Relaxed crystal structures

BiSc6Se4 (Cmcm), relaxed in r2SCAN:
{"group": "Cmcm", "cell": {"a": 3.883, "b": 12.626, "c": 19.488}, "sites": [["Bi", "4c", 0, 0.173, 0.25], ["Sc", "4a", 0, 0, 0], ["Sc", "4c", 0, 0.8498, 0.25], ["Sc", "8f", 0, 0.2678, 0.0954], ["Sc", "8f", 0, 0.4534, 0.6632], ["Se", "8f", 0, 0.0881, 0.6232], ["Se", "8f", 0, 0.3589, 0.5386]]}

BiScSe3 (P21/m), relaxed in r2SCAN:
{"group": "P2_1/m", "cell": {"a": 6.777, "b": 3.996, "c": 10.538, "beta": 100.52}, "sites": [["Bi", "2e", 0.1487, 0.25, 0.1503], ["Sc", "2e", 0.2653, 0.25, 0.5153], ["Se", "2e", 0.5336, 0.25, 0.3493], ["Se", "2e", 0.7409, 0.25, 1.0098], ["Se", "2e", 0.9472, 0.25, 0.6372]]}

BiScSe3 (Pnma), relaxed in r2SCAN:
{"group": "Pnma", "cell": {"a": 9.898, "b": 4, "c": 13.748}, "sites": [["Sc", "4c", 0.1547, 0.25, 0.037], ["Bi", "4c", 0.0368, 0.25, 0.6518], ["Se", "4c", 0.1682, 0.25, 0.4724], ["Se", "4c", 0.2908, 0.25, 0.2106], ["Se", "4c", 0.4905, 0.25, 0.6146]]}

BiScSe3 (Pnma), relaxed in r2SCANh:
{"group": "Pnma", "cell": {"a": 9.878, "b": 3.993, "c": 13.791}, "sites": [["Sc", "4c", 0.1538, 0.25, 0.0378], ["Bi", "4c", 0.0381, 0.25, 0.6512], ["Se", "4c", 0.1684, 0.25, 0.4737], ["Se", "4c", 0.2909, 0.25, 0.2105], ["Se", "4c", 0.4919, 0.25, 0.6145]]}

BiScSe3 (P21/m), relaxed in r2SCANh:
{"group": "P2_1/m", "cell": {"a": 6.768, "b": 3.99, "c": 10.579, "beta": 101.02}, "sites": [["Bi", "2e", 0.1469, 0.25, 0.1512], ["Sc", "2e", 0.2648, 0.25, 0.5151], ["Se", "2e", 0.5313, 0.25, 0.3497], ["Se", "2e", 0.7396, 0.25, 0.0048], ["Se", "2e", 0.9487, 0.25, 0.6368]]}

BiCu3Se4 (I-42m), relaxed in r2SCAN:
{"group": "I-42m", "cell": {"a": 5.732, "c": 11.356}, "sites": [["Bi", "2a", 0, 0, 0], ["Cu", "2b", 0, 0, 0.5], ["Cu", "4d", 0, 0.5, 0.25], ["Se", "8i", 0.222, 0.222, 0.3617]]}

Ag3BiSe3 (R3c), relaxed in r2SCAN:
{"group": "R3c", "cell": {"a": 11.875, "c": 8.611}, "sites": [["Ag", "18b", 0.0255, 0.3937, 0], ["Bi", "6a", 0, 0, 0.1603], ["Se", "18b", 0.2109, 0.4437, 0.6553]]}

BiSb3Se6 (P21/m), relaxed in r2SCAN:
{"group": "P2_1/m", "cell": {"a": 11.943, "b": 4.058, "c": 12.675, "beta": 105.11}, "sites": [["Bi", "2e", 0.1707, 0.25, 0.4846], ["Sb", "2e", 0.3559, 0.25, 0.9363], ["Sb", "2e", 0.5836, 0.25, 0.6419], ["Sb", "2e", 0.9344, 0.25, 0.1635], ["Se", "2e", 0.13, 0.25, 0.9821], ["Se", "2e", 0.2554, 0.25, 0.2956], ["Se", "2e", 0.584, 0.25, 0.9066], ["Se", "2e", 0.6148, 0.25, 0.4461], ["Se", "2e", 0.7496, 0.25, 0.2328], ["Se", "2e", 0.9785, 0.25, 0.6224]]}

BiSb3Se6 (R3m), relaxed in r2SCAN:
{"group": "R3m", "cell": {"a": 4.077, "c": 60.169}, "sites": [["Se", "3a", 0, 0, 0], ["Bi", "3a", 0, 0, 0.6932], ["Se", "3a", 0, 0, 0.3928], ["Sb", "3a", 0, 0, 0.0906], ["Se", "3a", 0, 0, 0.7825], ["Se", "3a", 0, 0, 0.5012], ["Sb", "3a", 0, 0, 0.1933], ["Se", "3a", 0, 0, 0.8911], ["Sb", "3a", 0, 0, 0.589], ["Se", "3a", 0, 0, 0.281]]}

Ba3Bi2Se6 (C2/m), relaxed in r2SCAN:
{"group": "C2/m", "cell": {"a": 14.937, "b": 4.413, "c": 22.394, "beta": 92.55}, "sites": [["Ba", "4i", 0.0951, 0, 0.3676], ["Ba", "4i", 0.1568, 0, 0.763], ["Ba", "4i", 0.3664, 0, 0.0451], ["Bi", "4i", 0.1013, 0, 0.1379], ["Bi", "4i", 0.3668, 0, 0.4488], ["Se", "2a", 0, 0, 0], ["Se", "2c", 0, 0, 0.5], ["Se", "4i", 0.1902, 0, 0.246], ["Se", "4i", 0.2552, 0, 0.5794], ["Se", "4i", 0.2748, 0, 0.9042], ["Se", "4i", 0.4392, 0, 0.3402], ["Se", "4i", 0.4793, 0, 0.1711]]}

Sr3Bi2Se6 (C2/m), relaxed in r2SCAN:
{"group": "C2/m", "cell": {"a": 14.41, "b": 4.283, "c": 21.737, "beta": 92.27}, "sites": [["Sr", "4i", 0.0895, 0, 0.3655], ["Sr", "4i", 0.1593, 0, 0.7654], ["Sr", "4i", 0.3671, 0, 0.0425], ["Bi", "4i", 0.1005, 0, 0.1371], ["Bi", "4i", 0.3637, 0, 0.4473], ["Se", "2a", 0, 0, 0], ["Se", "2c", 0, 0, 0.5], ["Se", "4i", 0.193, 0, 0.2487], ["Se", "4i", 0.2652, 0, 0.5829], ["Se", "4i", 0.2688, 0, 0.9079], ["Se", "4i", 0.4414, 0, 0.3351], ["Se", "4i", 0.4711, 0, 0.1684]]}
